Relaxed structures from a DFT study of the etch step (*O)2Si(OH)2 + H2O(g) + H2O(g) → (*O)Si(OH)3 + *OH + H2O(g) (H2O breaking the Si-O back bond, with a second H2O as the proton's relay) on α-quartz SiO2(0001) with 9.7 geminal silanols per nm²

They can include metastable forms, forms that only their symmetry keeps from distorting, and reference structures, such as a clean host or a free molecule. Many lattices were held, and may come from another functional. Learned potentials proposed many of the starting structures, and made any amorphous part.

A slab (30 H, 85 O and 35 Si atoms), relaxed in r2SCAN+rVV10 with the first 56 atoms held:
150
Lattice="12.8783 0 0 -6.4392 11.153 0 0 0 25" pbc="T T F"
O 4.898 0.035 6
H 0.004 0.703 6.009
O 0.299 1.628 6
H 8.283 2.296 6.009
O 8.578 3.221 6
H 3.683 3.89 6.009
O 3.978 4.815 6
H -0.916 5.483 6.009
O -0.621 6.408 6
H 7.363 7.076 6.009
O 7.658 8.001 6
H 2.764 8.669 6.009
O 3.058 9.595 6
H -1.836 10.263 6.009
H 6.634 0.006 6.192
H 2.035 1.599 6.192
H 10.314 3.192 6.192
H 5.714 4.786 6.192
H 1.115 6.379 6.192
H -3.484 7.972 6.192
H 4.794 9.565 6.192
O 7.541 0.274 6.441
O 2.942 1.867 6.441
O -1.658 3.46 6.441
O 6.621 5.053 6.441
O 2.022 6.647 6.441
O -2.578 8.24 6.441
O 5.701 9.833 6.441
Si 4.106 0.968 7.098
Si -0.493 2.562 7.098
Si 7.786 4.155 7.098
Si 3.187 5.748 7.098
Si -1.413 7.341 7.098
Si 6.866 8.935 7.098
Si 2.267 10.528 7.098
O 9.677 0.513 7.697
O 5.077 2.107 7.697
O 0.478 3.7 7.697
O 8.757 5.293 7.697
O 4.157 6.887 7.697
O -0.442 8.48 7.697
O -5.042 10.073 7.697
O -0.869 1.538 8.291
O 7.41 3.131 8.291
O 2.81 4.724 8.291
O -1.789 6.317 8.291
O 6.49 7.911 8.291
O 1.891 9.504 8.291
O -2.709 11.097 8.291
Si 10.744 0.739 8.89
Si 6.144 2.333 8.89
Si 1.545 3.926 8.89
Si -3.054 5.519 8.89
Si 5.225 7.113 8.89
Si 0.625 8.706 8.89
Si -3.974 10.299 8.89
O -3.453 8.876 9.428
O 6.619 0.921 9.503
O 2.011 2.498 9.471
O 10.292 4.102 9.494
O 5.682 5.682 9.462
O 1.065 7.286 9.523
O 4.806 10.49 9.515
O 10.029 1.568 10.077
O 5.452 3.172 10.082
O 0.83 4.747 10.081
O 9.143 6.372 10.086
O 4.591 7.954 10.116
O -0.061 9.549 10.087
O -4.621 11.121 10.124
Si 1.763 1.476 10.697
Si 9.995 3.056 10.69
Si 5.406 4.664 10.684
Si 0.764 6.228 10.712
Si -3.737 7.88 10.664
Si 4.553 9.448 10.728
Si -0.077 11.033 10.712
O 3.946 4.863 11.348
O 7.707 8.193 11.316
O 4.925 0.091 11.428
O 0.306 1.656 11.375
O 8.537 3.278 11.355
O -0.686 6.416 11.406
O 3.084 9.629 11.376
O 7.519 0.093 11.821
O 2.923 1.763 11.789
O -1.745 3.246 11.819
O 6.554 4.941 11.792
O -2.608 8.125 11.788
O 1.883 6.408 11.862
O 5.674 9.687 11.88
Si 7.868 4.275 12.441
Si 4.259 1.147 12.45
Si -0.437 2.582 12.474
Si 3.19 5.72 12.491
Si -1.358 7.413 12.497
Si 6.941 8.916 12.535
Si 2.371 10.555 12.49
O 5.366 2.283 12.819
O 8.978 5.359 12.886
O 9.878 0.492 13.005
O 0.604 3.707 12.965
O -0.246 8.476 12.971
O 4.161 6.847 13.066
O -4.963 9.862 13.42
O 6.451 7.805 13.581
O -0.85 1.758 13.803
O 7.438 3.524 13.813
O 2.804 4.817 13.78
O 1.928 9.705 13.791
O 3.873 0.462 13.874
O -1.866 6.675 13.851
Si 6.214 2.53 14.188
Si -3.056 5.649 14.246
Si 10.761 0.882 14.306
Si 1.507 3.998 14.275
Si 5.165 7.166 14.287
Si 0.624 8.876 14.279
H 3.224 1.001 14.353
O 6.989 1.261 14.82
O -2.23 4.394 14.856
H 6.574 0.393 15.03
O 2.198 2.696 14.97
Si -4.629 9.853 15.026
H 10.229 3.535 15.089
O 5.812 5.938 15.118
O 1.283 7.643 15.092
H -1.261 9.835 15.102
O 5.032 10.834 15.114
H 8.87 1.654 15.215
H 4.294 3.08 15.25
H -0.355 4.741 15.238
H 5.429 5.044 15.241
H 7.867 5.998 15.242
H 0.892 6.757 15.213
H 3.397 8.095 15.249
O 4.361 8.226 15.248
O -0.286 9.88 15.193
H 4.704 9.915 15.242
O 9.829 1.838 15.254
H 1.71 1.92 15.314
O 5.239 3.299 15.26
O 0.609 4.907 15.291
O 8.788 6.314 15.324
O -3.054 9.446 15.29
H 0.439 0.214 15.631
O 1.417 0.196 15.582
H 7.626 7.922 15.897
H -3.007 8.732 15.938
O 7.36 8.849 15.943
